Relaxed point defects in TaMo2Ga2B4 (Immm)

Each is one defect in a periodic cell, named by the atoms that it adds and removes. Nearby atoms may have rearranged, and its site needn't be the most stable one. Unless it was free, the lattice is the bulk crystal's, which may come from another functional.

One Ga vacancy (B36Ga17Mo18Ta9), relaxed in r2SCAN:
80
Lattice="0 0 9.4057 -4.8323 9.5836 -4.7029 -19.3294 19.1672 0" pbc="T T T"
B -6.46 10.471 -3.135
Mo -8.048 12.157 -3.135
Ga -11.309 15.054 -3.135
Ta -16.101 19.171 -3.135
B -17.718 20.992 -3.135
Ta -4.832 9.566 -1.566
B -9.665 11.407 -1.571
Ga -9.665 13.721 -1.589
Mo -12.883 16.616 -1.57
B -14.497 18.252 -1.578
B -17.719 20.082 -1.566
Mo -19.329 21.739 -1.56
B -22.547 26.922 -1.563
Ga -3.188 5.43 -1.535
B -1.615 1.817 0.002
Mo -4.832 7.001 0.004
B -6.446 8.669 0
B -9.665 10.509 0.002
B -6.443 10.499 -0.002
Mo -11.284 12.173 -0.01
Mo -8.045 12.173 -0.01
Ga -11.309 15.013 -0.032
Ga -14.497 15.059 -0.038
B -14.497 17.353 -0.008
Ta -16.106 19.166 -0.002
B -17.715 20.984 0.002
Ga -20.776 23.375 0.159
Ga -3.188 5.47 1.568
B -6.446 7.772 1.568
Ta -8.061 9.587 1.568
B -9.665 11.415 1.568
Ga -12.911 13.719 1.568
Ga -9.665 13.73 1.568
Mo -16.105 16.582 1.568
Mo -12.889 16.582 1.568
B -17.715 18.24 1.568
B -14.497 18.252 1.568
B -17.702 20.055 1.568
Mo -19.329 21.645 1.568
B -22.548 26.94 1.568
Ga -20.776 23.375 2.976
B -1.615 1.817 3.134
Mo -4.832 7.001 3.131
B -6.446 8.669 3.135
B -9.665 10.509 3.133
B -6.443 10.499 3.137
Mo -11.284 12.173 3.146
Mo -8.045 12.173 3.146
B -14.497 17.353 3.143
Ta -16.106 19.166 3.137
B -17.715 20.984 3.134
Ga -11.309 15.013 3.167
Ga -14.497 15.059 3.173
Ga -3.188 5.43 4.671
B -6.447 7.755 4.698
Ta -8.056 9.582 4.701
Ta -4.832 9.566 4.702
B -9.665 11.407 4.706
Ga -9.665 13.721 4.725
Mo -16.111 16.616 4.706
Mo -12.883 16.616 4.706
B -17.716 18.253 4.703
B -14.497 18.252 4.713
B -17.719 20.082 4.701
Mo -19.329 21.739 4.695
B -22.547 26.922 4.698
Ga -13.051 13.791 4.862
B -1.612 1.825 6.27
Mo -4.832 6.992 6.27
B -6.447 8.656 6.27
B -9.665 10.502 6.27
Mo -11.281 12.157 6.27
B -14.497 17.277 6.27
Ta -19.329 19.176 6.27
Ga -20.915 23.303 6.27
Ga -13.051 13.791 7.679
B -6.447 7.755 7.843
Ta -8.056 9.582 7.84
Mo -16.111 16.616 7.835
B -17.716 18.253 7.838
